Relaxed point defects in HgCuLi3ZnSnSiS8 (P2)

Each is one defect in a periodic cell, named by the atoms that it adds and removes. Nearby atoms may have rearranged, and its site needn't be the most stable one. Unless it was free, the lattice is the bulk crystal's, which may come from another functional.

Sn in place of one Zn atom (Cu4Hg4Li12S32Si4Sn5Zn3, charge +2), loosely relaxed in r2SCAN:
64
Lattice="-11.3085 0 0.0039 -5.6542 -10.5555 0.0019 -5.619 0 11.1071" pbc="T T T"
S -4.148 -3.702 1.236
S -9.731 -3.769 1.261
S -7.303 -1.405 1.333
S -1.63 -1.406 1.344
S -12.67 -6.4 1.411
S -7.046 -6.34 1.428
S -15.452 -9.198 1.514
S -9.773 -9.188 1.483
Sn -5.728 -7.861 2.708
Li -11.188 -2.483 2.714
Sn -14.139 -5.053 2.773
Zn -8.476 -5.046 2.772
Li -5.748 -2.485 2.85
Cu -8.486 -0.048 2.766
Cu -2.829 -0.033 2.768
Sn -11.211 -7.856 2.852
S -12.804 -9.203 4.026
S -7.175 -9.197 4.058
S -9.87 -6.355 4.133
S -15.558 -6.431 4.159
S -9.634 -1.392 4.234
S -3.999 -1.403 4.215
S -7.222 -3.773 4.293
S -12.81 -3.718 4.304
Li -14.036 -7.835 5.624
Li -8.445 -7.747 5.573
Li -11.246 -5.109 5.601
Li -5.677 -5.017 5.574
Si -8.469 -2.592 5.568
Si -14.169 -2.534 5.606
Hg -11.285 -0.002 5.565
Hg -5.68 -0.013 5.621
S -15.366 -3.801 6.802
S -9.737 -3.764 6.822
S -12.931 -1.416 6.905
S -7.283 -1.439 6.93
S -9.774 -9.177 7.042
S -12.689 -6.367 6.982
S -7.029 -6.353 6.969
S -15.441 -9.178 7.066
Sn -16.937 -7.759 8.332
Sn -11.274 -7.779 8.33
Zn -14.101 -5.081 8.345
Zn -8.475 -5.076 8.3
Li -11.277 -2.587 8.341
Li -5.619 -2.611 8.332
Cu -14.132 -0.02 8.323
Cu -8.463 -0.013 8.315
S -18.447 -9.177 9.577
S -12.79 -9.173 9.596
S -15.524 -6.366 9.69
S -9.852 -6.377 9.679
S -15.273 -1.43 9.745
S -12.841 -3.776 9.838
S -9.634 -1.387 9.771
S -7.211 -3.796 9.852
Li -19.797 -7.826 11.05
Li -11.301 -5.109 11.044
Hg -5.601 -0.012 11.025
Hg -16.972 -10.532 11.1
Li -14.086 -7.741 11.09
Li -16.879 -5.005 11.067
Si -14.092 -2.594 11.1
Si -8.394 -2.521 11.054

Sn in place of one Zn atom (Cu8Hg8Li24S64Si8Sn9Zn7), relaxed in r2SCAN:
128
Lattice="-0.0353 10.5555 -11.1052 0.0353 10.5555 11.1052 11.3085 10.5555 -0.0039" pbc="T T T"
S 4.414 14.334 -10.03
S 7.149 17.335 -9.819
S 9.588 19.678 -9.736
S 1.428 11.897 -9.564
Zn 8.44 16.035 -8.332
Li 11.272 18.527 -8.317
Cu 8.443 21.1 -8.32
S 4.155 11.925 -7.082
S 6.997 14.714 -7.034
S 1.407 14.776 -7.046
S 9.76 22.496 -7.042
S 1.624 9.133 -6.885
S 7.305 19.736 -6.86
S 9.702 17.325 -6.815
S 4.32 17.535 -6.485
Li 2.854 13.398 -5.608
Li 8.441 13.358 -5.57
Li 11.282 16.047 -5.555
Si 2.807 7.952 -5.548
Li 5.717 15.971 -5.462
Si 8.471 18.521 -5.542
Hg 5.636 21.074 -5.485
Hg 11.285 21.093 -5.545
Si 2.891 18.591 -5.388
S 1.549 6.767 -4.288
S 7.219 17.349 -4.271
S 4.003 9.126 -4.21
S 1.585 17.36 -4.229
S 9.66 19.692 -4.199
S 9.938 25.341 -4.15
S 1.512 12 -4.124
S 4.233 14.739 -4.095
S 9.861 14.747 -4.137
S 7.179 22.519 -4.055
S 7.147 11.934 -4.042
S 3.973 19.834 -4.04
Cu 2.858 10.619 -2.878
Zn 2.791 5.461 -2.771
Li 5.615 7.934 -2.753
Li -0.007 7.976 -2.778
Sn 5.653 13.331 -2.756
Sn 11.25 13.327 -2.779
Sn 0.016 13.353 -2.793
Zn 8.46 16.048 -2.775
Li 5.64 18.54 -2.76
Cu 8.476 21.09 -2.787
Zn 2.829 16.044 -2.735
S 1.639 9.279 -1.479
S 4.152 11.929 -1.497
S 9.757 11.922 -1.499
S 4.187 22.447 -1.534
S 9.813 22.508 -1.544
S 1.386 4.144 -1.418
S 1.41 14.735 -1.402
S 7.056 14.749 -1.411
S 7.311 19.695 -1.361
S 7.105 25.303 -1.45
S 7.268 9.123 -1.332
S 9.719 17.337 -1.289
S 1.608 19.699 -1.297
S 4.003 6.767 -1.231
S 4.081 17.349 -1.231
S 9.721 27.887 -1.235
Si 2.696 8.041 -0.112
Li 11.215 15.977 -0.083
Li 5.685 5.474 -0.045
Si 8.447 7.949 0.016
Hg 5.602 10.489 0.037
Hg 11.245 10.526 0.026
Li 2.82 13.328 0.021
Li 8.448 13.334 0.014
Li 5.647 16.048 0.02
Si 2.816 18.524 0.028
Si 8.477 18.516 -0.012
Hg 5.669 21.08 0.002
Hg 11.283 21.092 -0.015
Li 8.502 23.89 -0.01
Li 11.305 26.598 0.013
S 1.24 7.002 1.022
S 3.908 9.087 1.331
S 1.563 17.331 1.284
S 7.224 17.344 1.263
S 9.66 19.691 1.33
S 4.243 14.731 1.437
S 9.874 14.729 1.429
S 4.004 19.706 1.359
S 9.902 25.289 1.439
S 1.497 11.904 1.527
S 7.13 11.913 1.51
S 7.287 22.367 1.49
Sn 3.09 5.682 2.516
Sn 5.753 23.754 2.694
Li 5.686 8.065 2.825
Cu 2.824 10.505 2.803
Sn 5.647 13.322 2.796
Sn 11.29 13.331 2.784
Zn 2.826 16.027 2.786
Zn 8.481 16.054 2.779
Li 5.656 18.531 2.784
Li 11.274 18.612 2.834
Cu 8.547 21.021 2.84
Cu 2.83 21.077 2.795
Sn 11.313 23.875 2.792
S 4.165 11.904 4.066
S 1.417 14.732 4.144
S 7.065 14.749 4.125
S 9.83 22.472 4.083
S 7.318 19.677 4.228
S 1.726 9.1 4.277
S 4.094 17.325 4.294
S 9.754 17.334 4.3
Li 0.08 5.542 5.543
Hg 0.031 10.486 5.565
Li 2.849 13.335 5.565
Li 8.514 13.392 5.558
Li 5.663 16.043 5.561
Si 8.495 18.503 5.572
Hg 5.672 21.092 5.56
S 7.237 17.323 6.826
S 9.671 19.681 6.92
S 4.264 14.741 6.995
S 1.487 11.946 7.068
Sn 5.699 13.338 8.337
Zn 8.535 16.043 8.311
Cu 8.475 21.062 8.337
Cu 2.743 10.591 8.41
Li 11.324 18.522 8.361
Li 2.78 13.156 11.01

Sn in place of one Zn atom (Cu8Hg8Li24S64Si8Sn9Zn7, charge +1, atomic moments summing to 0.7 μB), relaxed in r2SCAN:
128
Lattice="-0.0353 10.5555 -11.1052 0.0353 10.5555 11.1052 11.3085 10.5555 -0.0039" pbc="T T T"
S 4.323 14.615 -9.79
S 7.198 17.333 -9.836
S 9.626 19.687 -9.752
S 1.457 11.918 -9.58
Li -0.018 7.966 -8.326
Zn 8.489 16.046 -8.336
Cu 8.428 21.055 -8.339
S 4.151 11.918 -7.082
S 7.057 14.738 -6.996
S 9.722 22.435 -7.028
S 1.633 9.14 -6.9
S 1.29 14.607 -6.854
S 7.285 19.693 -6.875
S 9.73 17.332 -6.811
S 4.248 17.47 -6.66
Li -0.007 5.486 -5.555
Si 2.812 7.957 -5.558
Li 8.485 13.342 -5.554
Hg -0.015 10.5 -5.535
Li 2.879 13.28 -5.506
Li 5.71 15.982 -5.486
Si 8.472 18.505 -5.545
Si 2.843 18.588 -5.46
Hg 5.651 21.123 -5.548
S 1.555 6.777 -4.294
S 1.598 17.323 -4.286
S 7.218 17.33 -4.277
S 3.997 9.135 -4.212
S 9.644 19.683 -4.196
S 1.482 11.943 -4.068
S 4.249 14.723 -4.112
S 9.895 14.742 -4.131
S 4.008 19.761 -4.133
S 9.885 25.307 -4.129
S 7.161 11.927 -4.05
S 7.16 22.498 -4.038
Zn 2.807 5.467 -2.802
Li -0.007 7.97 -2.789
Li 5.642 7.963 -2.781
Cu 2.849 10.576 -2.833
Sn -0.006 13.343 -2.783
Sn 5.674 13.323 -2.765
Sn 11.29 13.318 -2.786
Zn 2.843 16.022 -2.75
Zn 8.482 16.037 -2.778
Li 5.656 18.516 -2.764
Cu 8.472 21.081 -2.781
Cu 2.794 21.115 -2.733
S 4.154 11.935 -1.511
S 9.796 11.925 -1.505
S 4.161 22.49 -1.495
S 9.789 22.502 -1.527
S 1.405 4.163 -1.437
S 1.638 9.226 -1.428
S 1.411 14.738 -1.422
S 7.069 14.746 -1.421
S 7.305 19.685 -1.362
S 7.062 25.309 -1.429
S 4.044 6.778 -1.265
S 7.297 9.126 -1.346
S 4.092 17.33 -1.255
S 9.737 17.338 -1.278
S 1.645 19.686 -1.342
S 9.741 27.885 -1.258
Si 2.795 8.046 -0.099
Li 11.245 15.981 -0.078
Li 2.781 2.723 -0.044
Li 5.69 5.542 -0.045
Si 8.488 7.959 -0.002
Hg 5.66 10.534 -0.012
Li 2.83 13.34 0.003
Li 8.478 13.343 0.003
Li 0.01 16.047 0.001
Li 5.658 16.042 0.006
Si 2.831 18.509 0.004
Si 8.478 18.509 -0.012
Hg 5.649 21.053 -0.017
Hg 11.29 21.124 -0.012
Li 8.5 23.92 -0.018
Hg 11.295 31.616 -0.024
S 1.371 6.948 1.089
S 3.975 9.121 1.324
S 1.576 17.331 1.265
S 7.223 17.338 1.26
S 4.004 19.695 1.349
S 9.658 19.704 1.316
S 4.252 14.734 1.424
S 9.906 14.738 1.445
S 9.921 25.292 1.423
S 1.517 11.917 1.508
S 7.159 11.917 1.504
S 7.229 22.433 1.465
Li 5.738 8.065 2.73
Sn 2.826 5.542 2.765
Cu 2.833 10.514 2.775
Sn 11.231 13.242 2.774
Sn 0.023 13.325 2.779
Sn 5.661 13.325 2.775
Zn 2.84 16.037 2.775
Zn 8.469 16.05 2.779
Li 5.661 18.528 2.777
Li 11.236 18.636 2.819
Cu 2.833 21.073 2.775
Cu 8.514 21.06 2.782
Sn 5.762 23.797 2.776
S 4.16 11.917 4.04
S 9.83 22.473 4.044
S 1.431 14.735 4.128
S 7.07 14.741 4.124
S 1.701 9.116 4.229
S 7.324 19.694 4.202
S 4.102 17.333 4.288
S 9.753 17.339 4.284
Li 2.851 13.339 5.548
Li 8.488 13.363 5.562
Li 5.67 16.049 5.55
Li 11.293 16.094 5.593
Si 8.497 18.52 5.555
Hg 5.684 21.076 5.574
Hg 11.318 21.087 5.565
S 7.244 17.333 6.81
S 9.688 19.683 6.903
S 4.272 14.734 6.973
S 1.529 11.926 7.059
Li 0.036 7.955 8.333
Sn 5.687 13.34 8.332
Zn 8.51 16.051 8.326
Cu 8.507 21.071 8.33
